Relaxed crystal structures

MgGeO3 (Pnma), relaxed in r2SCAN:
{"group": "Pnma", "cell": {"a": 6.63, "b": 2.85, "c": 10.213}, "sites": [["Mg", "4c", 0.0392, 0.25, 0.1987], ["Ge", "4c", 0.8083, 0.25, 0.5343], ["O", "4c", 0.0167, 0.25, 0.4005], ["O", "4c", 0.1806, 0.25, 0.8107], ["O", "4c", 0.3268, 0.25, 0.5499]]}
